Relaxed structures from a DFT study of Cl2 adsorbed on W(110), with half a layer of O in threefold hollows (2×1)

They can include metastable forms and reference structures, such as a clean host or a free molecule. Learned potentials proposed many of the starting structures, and made any amorphous part.

A slab (Cl2O8W64), relaxed in r2SCAN+rVV10 with the first 32 atoms held:
74
Lattice="10.9511 0 0 -3.6504 10.3248 0 0 0 25" pbc="T T F"
W 0.913 1.291 5
W 3.65 1.291 5
W 6.388 1.291 5
W 9.126 1.291 5
W 0 3.872 5
W 2.738 3.872 5
W 5.476 3.872 5
W 8.213 3.872 5
W -0.913 6.453 5
W 1.825 6.453 5
W 4.563 6.453 5
W 7.301 6.453 5
W -1.825 9.034 5
W 0.913 9.034 5
W 3.65 9.034 5
W 6.388 9.034 5
W 0 0 7.235
W 2.738 0 7.235
W 5.476 0 7.235
W 8.213 0 7.235
W -0.913 2.581 7.235
W 1.825 2.581 7.235
W 4.563 2.581 7.235
W 7.301 2.581 7.235
W -1.825 5.162 7.235
W 0.913 5.162 7.235
W 3.65 5.162 7.235
W 6.388 5.162 7.235
W -2.738 7.744 7.235
W 0 7.744 7.235
W 2.738 7.744 7.235
W 5.476 7.744 7.235
W 8.196 3.883 9.44
W 7.288 6.46 9.442
W 6.372 9.051 9.447
W 0.904 1.299 9.493
W 3.638 1.3 9.456
W 6.381 1.306 9.495
W 9.103 1.302 9.45
W -0.014 3.873 9.489
W 2.717 3.888 9.475
W 5.458 3.891 9.501
W -0.913 6.449 9.485
W 1.814 6.457 9.496
W 4.548 6.468 9.511
W -1.827 9.04 9.487
W 0.903 9.041 9.478
W 3.632 9.044 9.52
W 10.839 0.084 11.649
W 9.938 2.679 11.644
W 9.042 5.258 11.64
W 8.119 7.831 11.633
W 2.717 0.001 11.692
W 5.349 0.089 11.704
W 7.312 2.549 11.699
W 1.824 2.557 11.708
W 4.465 2.637 11.661
W 6.419 5.135 11.695
W 3.579 5.194 11.747
W -0.014 7.738 11.734
W 5.513 7.716 11.689
W 2.676 7.808 11.72
W 4.577 10.303 11.705
W 0.919 5.156 11.768
O 1.312 0.912 12.843
O 5.893 3.484 12.844
O -1.453 8.684 12.835
O 6.86 0.941 12.868
O 0.398 3.433 12.864
O -0.539 6.067 12.88
O 5.09 6.09 12.867
O 4.184 8.661 12.866
Cl 1.435 8.77 13.68
Cl 2.361 5.541 13.842

A slab (Cl2O8W64), relaxed in r2SCAN+rVV10 with the first 32 atoms held:
74
Lattice="10.9511 0 0 -3.6504 10.3248 0 0 0 25" pbc="T T F"
W 0.913 1.291 5
W 3.65 1.291 5
W 6.388 1.291 5
W 9.126 1.291 5
W 0 3.872 5
W 2.738 3.872 5
W 5.476 3.872 5
W 8.213 3.872 5
W -0.913 6.453 5
W 1.825 6.453 5
W 4.563 6.453 5
W 7.301 6.453 5
W -1.825 9.034 5
W 0.913 9.034 5
W 3.65 9.034 5
W 6.388 9.034 5
W 0 0 7.235
W 2.738 0 7.235
W 5.476 0 7.235
W 8.213 0 7.235
W -0.913 2.581 7.235
W 1.825 2.581 7.235
W 4.563 2.581 7.235
W 7.301 2.581 7.235
W -1.825 5.162 7.235
W 0.913 5.162 7.235
W 3.65 5.162 7.235
W 6.388 5.162 7.235
W -2.738 7.744 7.235
W 0 7.744 7.235
W 2.738 7.744 7.235
W 5.476 7.744 7.235
W 3.633 1.301 9.44
W 2.725 3.878 9.443
W 1.809 6.469 9.447
W 0.895 1.309 9.501
W 6.373 1.291 9.488
W 9.105 1.306 9.475
W -0.015 3.886 9.511
W 5.475 3.868 9.485
W 8.202 3.876 9.496
W -0.931 6.463 9.52
W 4.561 6.459 9.487
W 7.29 6.46 9.478
W -1.833 9.049 9.495
W 0.889 9.045 9.451
W 3.641 9.042 9.492
W 6.376 9.043 9.456
W 5.375 0.099 11.643
W 4.479 2.677 11.64
W 3.556 5.25 11.633
W 2.626 7.828 11.648
W 10.853 0.056 11.661
W 1.855 2.554 11.695
W 9.966 2.614 11.746
W 0.949 5.135 11.688
W 6.374 5.157 11.735
W 9.064 5.227 11.721
W 0.014 7.721 11.704
W 5.454 7.744 11.692
W 8.086 7.832 11.703
W -0.901 10.293 11.699
W 4.562 10.3 11.707
W 7.307 2.576 11.768
O 1.329 0.903 12.844
O 4.934 6.102 12.835
O 4.05 8.655 12.843
O 6.786 0.852 12.863
O 0.525 3.507 12.867
O 5.848 3.486 12.879
O -0.38 6.079 12.865
O -1.354 8.684 12.867
Cl 7.822 6.186 13.68
Cl 8.745 2.958 13.841

A slab (Cl2O8W64), relaxed in r2SCAN+rVV10 with the first 32 atoms held:
74
Lattice="10.9511 0 0 -3.6504 10.3248 0 0 0 25" pbc="T T F"
W 0.913 1.291 5
W 3.65 1.291 5
W 6.388 1.291 5
W 9.126 1.291 5
W 0 3.872 5
W 2.738 3.872 5
W 5.476 3.872 5
W 8.213 3.872 5
W -0.913 6.453 5
W 1.825 6.453 5
W 4.563 6.453 5
W 7.301 6.453 5
W -1.825 9.034 5
W 0.913 9.034 5
W 3.65 9.034 5
W 6.388 9.034 5
W 0 0 7.235
W 2.738 0 7.235
W 5.476 0 7.235
W 8.213 0 7.235
W -0.913 2.581 7.235
W 1.825 2.581 7.235
W 4.563 2.581 7.235
W 7.301 2.581 7.235
W -1.825 5.162 7.235
W 0.913 5.162 7.235
W 3.65 5.162 7.235
W 6.388 5.162 7.235
W -2.738 7.744 7.235
W 0 7.744 7.235
W 2.738 7.744 7.235
W 5.476 7.744 7.235
W 3.633 1.301 9.44
W 2.725 3.878 9.443
W 1.809 6.469 9.447
W 0.895 1.309 9.501
W 6.373 1.292 9.488
W 9.105 1.306 9.476
W -0.016 3.886 9.511
W 5.474 3.868 9.485
W 8.201 3.877 9.496
W -0.931 6.463 9.52
W 4.56 6.459 9.487
W 7.29 6.459 9.478
W -1.833 9.049 9.495
W 0.889 9.045 9.451
W 3.641 9.043 9.493
W 6.376 9.043 9.456
W 5.375 0.099 11.643
W 4.479 2.677 11.64
W 3.555 5.25 11.633
W 2.626 7.828 11.648
W 10.852 0.056 11.662
W 1.855 2.554 11.696
W 9.967 2.614 11.744
W 0.948 5.135 11.689
W 6.373 5.158 11.734
W 9.063 5.226 11.723
W 0.013 7.721 11.704
W 5.454 7.744 11.693
W 8.086 7.832 11.703
W -0.901 10.293 11.699
W 4.562 10.301 11.707
W 7.306 2.576 11.768
O 1.33 0.903 12.844
O 4.933 6.103 12.835
O 4.049 8.656 12.843
O 6.787 0.853 12.864
O 0.525 3.507 12.867
O 5.848 3.487 12.88
O -0.38 6.08 12.866
O -1.354 8.685 12.868
Cl 7.821 6.187 13.681
Cl 8.744 2.967 13.838

A slab (Cl2O8W64), relaxed in r2SCAN+rVV10 with the first 32 atoms held:
74
Lattice="10.9511 0 0 -3.6504 10.3248 0 0 0 25" pbc="T T F"
W 0.913 1.291 5
W 3.65 1.291 5
W 6.388 1.291 5
W 9.126 1.291 5
W 0 3.872 5
W 2.738 3.872 5
W 5.476 3.872 5
W 8.213 3.872 5
W -0.913 6.453 5
W 1.825 6.453 5
W 4.563 6.453 5
W 7.301 6.453 5
W -1.825 9.034 5
W 0.913 9.034 5
W 3.65 9.034 5
W 6.388 9.034 5
W 0 0 7.235
W 2.738 0 7.235
W 5.476 0 7.235
W 8.213 0 7.235
W -0.913 2.581 7.235
W 1.825 2.581 7.235
W 4.563 2.581 7.235
W 7.301 2.581 7.235
W -1.825 5.162 7.235
W 0.913 5.162 7.235
W 3.65 5.162 7.235
W 6.388 5.162 7.235
W -2.738 7.744 7.235
W 0 7.744 7.235
W 2.738 7.744 7.235
W 5.476 7.744 7.235
W 9.108 1.301 9.44
W 8.201 3.879 9.443
W 7.284 6.469 9.447
W 0.898 1.291 9.489
W 3.629 1.306 9.476
W 6.37 1.31 9.501
W -0.001 3.868 9.485
W 2.726 3.876 9.497
W 5.46 3.886 9.511
W -0.915 6.459 9.487
W 1.814 6.46 9.478
W 4.545 6.464 9.52
W -1.834 9.043 9.492
W 0.9 9.043 9.456
W 3.642 9.05 9.495
W 6.365 9.045 9.451
W 10.849 0.098 11.643
W 9.954 2.678 11.64
W 9.031 5.25 11.633
W 8.1 7.829 11.648
W 5.376 0.056 11.661
W 4.49 2.614 11.747
W 7.33 2.554 11.695
W 6.425 5.135 11.689
W 0.898 5.157 11.734
W 3.588 5.228 11.719
W -0.022 7.744 11.692
W 5.488 7.722 11.704
W 2.61 7.833 11.704
W -0.915 10.301 11.707
W 4.573 10.294 11.7
W 1.832 2.575 11.769
O 6.804 0.903 12.844
O -0.541 6.102 12.835
O -1.427 8.655 12.842
O 1.309 0.852 12.864
O 0.373 3.487 12.879
O 6.001 3.509 12.868
O 5.096 6.08 12.864
O 4.121 8.685 12.868
Cl 2.347 6.188 13.681
Cl 3.271 2.952 13.844

A slab (Cl2O8W64), relaxed in r2SCAN+rVV10 with the first 32 atoms held:
74
Lattice="10.9511 0 0 -3.6504 10.3248 0 0 0 25" pbc="T T F"
W 0.913 1.291 5
W 3.65 1.291 5
W 6.388 1.291 5
W 9.126 1.291 5
W 0 3.872 5
W 2.738 3.872 5
W 5.476 3.872 5
W 8.213 3.872 5
W -0.913 6.453 5
W 1.825 6.453 5
W 4.563 6.453 5
W 7.301 6.453 5
W -1.825 9.034 5
W 0.913 9.034 5
W 3.65 9.034 5
W 6.388 9.034 5
W 0 0 7.235
W 2.738 0 7.235
W 5.476 0 7.235
W 8.213 0 7.235
W -0.913 2.581 7.235
W 1.825 2.581 7.235
W 4.563 2.581 7.235
W 7.301 2.581 7.235
W -1.825 5.162 7.235
W 0.913 5.162 7.235
W 3.65 5.162 7.235
W 6.388 5.162 7.235
W -2.738 7.744 7.235
W 0 7.744 7.235
W 2.738 7.744 7.235
W 5.476 7.744 7.235
W 9.108 1.301 9.44
W 8.201 3.879 9.443
W 7.284 6.469 9.447
W 0.898 1.292 9.488
W 3.63 1.306 9.475
W 6.37 1.31 9.501
W -0.001 3.868 9.485
W 2.726 3.876 9.497
W 5.46 3.887 9.511
W -0.915 6.459 9.487
W 1.815 6.46 9.478
W 4.545 6.463 9.52
W -1.834 9.043 9.492
W 0.9 9.043 9.456
W 3.643 9.05 9.494
W 6.365 9.045 9.45
W 10.851 0.099 11.643
W 9.954 2.678 11.64
W 9.03 5.25 11.633
W 8.101 7.829 11.648
W 5.377 0.057 11.661
W 4.491 2.614 11.745
W 7.33 2.554 11.695
W 6.424 5.136 11.689
W 0.898 5.157 11.735
W 3.587 5.228 11.722
W -0.021 7.744 11.693
W 5.489 7.722 11.704
W 2.611 7.832 11.702
W -0.914 10.3 11.707
W 4.574 10.293 11.699
W 1.831 2.576 11.768
O 6.805 0.903 12.843
O -0.541 6.103 12.835
O -1.426 8.655 12.843
O 1.31 0.852 12.863
O 0.372 3.486 12.879
O 5.999 3.507 12.867
O 5.096 6.081 12.866
O 4.122 8.685 12.867
Cl 2.347 6.192 13.682
Cl 3.27 2.957 13.84

A slab (Cl2O8W64), relaxed in rev-vdW-DF2 with the first 32 atoms held:
74
Lattice="10.9873 0 0 -3.6624 10.3589 0 0 0 25.0825" pbc="T T F"
W 0.916 1.295 5.017
W 3.662 1.295 5.017
W 6.409 1.295 5.017
W 9.156 1.295 5.017
W 0 3.885 5.017
W 2.747 3.885 5.017
W 5.494 3.885 5.017
W 8.24 3.885 5.017
W -0.916 6.474 5.017
W 1.831 6.474 5.017
W 4.578 6.474 5.017
W 7.325 6.474 5.017
W -1.831 9.064 5.017
W 0.916 9.064 5.017
W 3.662 9.064 5.017
W 6.409 9.064 5.017
W 0 0 7.259
W 2.747 0 7.259
W 5.494 0 7.259
W 8.24 0 7.259
W -0.916 2.59 7.259
W 1.831 2.59 7.259
W 4.578 2.59 7.259
W 7.325 2.59 7.259
W -1.831 5.179 7.259
W 0.916 5.179 7.259
W 3.662 5.179 7.259
W 6.409 5.179 7.259
W -2.747 7.77 7.259
W 0 7.77 7.259
W 2.747 7.77 7.259
W 5.494 7.77 7.259
W 0.902 1.298 9.509
W 3.645 1.307 9.5
W 6.392 1.314 9.534
W 9.139 1.308 9.476
W -0.003 3.891 9.521
W 2.737 3.899 9.514
W 5.476 3.895 9.545
W 8.221 3.898 9.47
W -0.929 6.478 9.51
W 1.813 6.486 9.5
W 4.561 6.493 9.535
W 7.308 6.488 9.476
W -1.835 9.071 9.521
W 0.906 9.079 9.514
W 3.646 9.075 9.545
W 6.39 9.078 9.47
W 2.701 0.01 11.735
W 10.875 0.106 11.67
W 7.353 2.564 11.723
W 9.968 2.698 11.684
W 6.417 5.148 11.729
W 0.87 5.19 11.735
W 9.044 5.285 11.671
W 5.522 7.743 11.723
W 8.136 7.877 11.684
W 4.587 10.327 11.729
W 5.357 0.121 11.755
W 1.805 2.596 11.765
W 4.512 2.599 11.758
W 3.525 5.3 11.755
W -0.028 7.775 11.765
W 2.681 7.779 11.757
O 1.314 0.906 12.915
O 6.9 0.933 12.911
O 0.37 3.533 12.895
O 6.013 3.5 12.899
O -0.518 6.085 12.915
O 5.069 6.113 12.911
O -1.462 8.713 12.895
O 4.181 8.68 12.899
Cl 3.278 3.496 13.71
Cl 1.447 8.674 13.71

A slab (Cl2O8W64), relaxed in vdW-DF2 with the first 32 atoms held:
74
Lattice="11.2424 0 0 -3.7475 10.5994 0 0 0 25.665" pbc="T T F"
W 0.937 1.325 5.133
W 3.747 1.325 5.133
W 6.558 1.325 5.133
W 9.369 1.325 5.133
W 0 3.975 5.133
W 2.811 3.975 5.133
W 5.622 3.975 5.133
W 8.431 3.975 5.133
W -0.937 6.625 5.133
W 1.873 6.625 5.133
W 4.684 6.625 5.133
W 7.495 6.625 5.133
W -1.874 9.274 5.133
W 0.937 9.274 5.133
W 3.747 9.274 5.133
W 6.558 9.274 5.133
W 0 0 7.428
W 2.811 0 7.428
W 5.622 0 7.428
W 8.431 0 7.428
W -0.937 2.65 7.428
W 1.873 2.65 7.428
W 4.684 2.65 7.428
W 7.495 2.65 7.428
W -1.874 5.299 7.428
W 0.937 5.299 7.428
W 3.747 5.299 7.428
W 6.558 5.299 7.428
W -2.811 7.95 7.428
W 0 7.95 7.428
W 2.811 7.95 7.428
W 5.622 7.95 7.428
W 0.926 1.329 9.734
W 3.729 1.337 9.72
W 9.351 1.339 9.695
W 0.001 3.981 9.744
W 2.804 3.989 9.739
W 8.413 3.987 9.69
W -0.948 6.629 9.735
W 1.854 6.636 9.72
W 7.478 6.64 9.695
W -1.874 9.281 9.744
W 0.93 9.289 9.739
W 6.539 9.288 9.69
W 6.54 1.346 9.763
W 5.608 3.983 9.771
W 4.666 6.646 9.764
W 3.735 9.283 9.771
W 11.118 0.105 11.939
W 9.245 5.404 11.94
W 5.468 0.145 12.024
W 1.866 2.643 12.038
W 4.605 2.646 12.045
W 7.547 2.621 12.001
W 10.193 2.757 11.955
W 0.907 5.297 12.009
W 6.586 5.261 12.003
W 3.594 5.444 12.024
W -0.008 7.943 12.038
W 2.731 7.946 12.044
W 5.674 7.921 12.001
W 8.318 8.056 11.955
W -0.966 10.596 12.009
W 4.713 10.561 12.003
O 1.342 0.907 13.187
O 7.063 0.947 13.184
O 0.382 3.599 13.168
O 6.156 3.579 13.173
O -0.533 6.206 13.187
O 5.189 6.247 13.184
O -1.492 8.899 13.168
O 4.282 8.879 13.173
Cl 3.374 3.513 14.106
Cl 1.5 8.812 14.106

A slab (Cl2O8W64), relaxed in RPBE with the first 32 atoms held:
74
Lattice="11.0749 0 0 -3.6916 10.4415 0 0 0 25.2825" pbc="T T F"
W 0.923 1.306 5.056
W 3.691 1.306 5.056
W 6.46 1.306 5.056
W 9.229 1.306 5.056
W 0 3.916 5.056
W 2.769 3.916 5.056
W 5.538 3.916 5.056
W 8.306 3.916 5.056
W -0.923 6.526 5.056
W 1.846 6.526 5.056
W 4.615 6.526 5.056
W 7.383 6.526 5.056
W -1.846 9.136 5.056
W 0.923 9.136 5.056
W 3.691 9.136 5.056
W 6.46 9.136 5.056
W 0 0 7.317
W 2.769 0 7.317
W 5.538 0 7.317
W 8.306 0 7.317
W -0.923 2.61 7.317
W 1.846 2.61 7.317
W 4.615 2.61 7.317
W 7.384 2.61 7.317
W -1.846 5.22 7.317
W 0.923 5.22 7.317
W 3.691 5.22 7.317
W 6.46 5.22 7.317
W -2.769 7.831 7.317
W 0 7.831 7.317
W 2.769 7.831 7.317
W 5.538 7.831 7.317
W 8.287 3.929 9.546
W 6.441 9.15 9.546
W 0.911 1.309 9.586
W 3.674 1.317 9.579
W 6.443 1.324 9.613
W 9.212 1.318 9.551
W -0.002 3.922 9.597
W 2.759 3.929 9.594
W 5.521 3.925 9.622
W -0.935 6.53 9.587
W 1.828 6.537 9.579
W 4.597 6.544 9.614
W 7.366 6.54 9.551
W -1.849 9.144 9.597
W 0.914 9.149 9.594
W 3.676 9.146 9.622
W 2.726 0.002 11.829
W 5.405 0.125 11.843
W 10.966 0.106 11.756
W 7.414 2.584 11.815
W 10.05 2.718 11.77
W 0.88 5.223 11.829
W 6.473 5.188 11.821
W 3.558 5.346 11.843
W 9.121 5.326 11.757
W 5.569 7.804 11.815
W 8.204 7.939 11.77
W 4.628 10.409 11.821
W 1.821 2.608 11.864
W 4.548 2.619 11.856
W -0.026 7.829 11.864
W 2.702 7.841 11.855
O 1.329 0.898 13.018
O 6.963 0.937 13.013
O 0.373 3.547 12.999
O 6.072 3.526 13.003
O -0.517 6.118 13.018
O 5.118 6.158 13.013
O 4.226 8.748 13.003
O -1.474 8.768 12.999
Cl 3.311 3.493 13.846
Cl 1.466 8.712 13.846
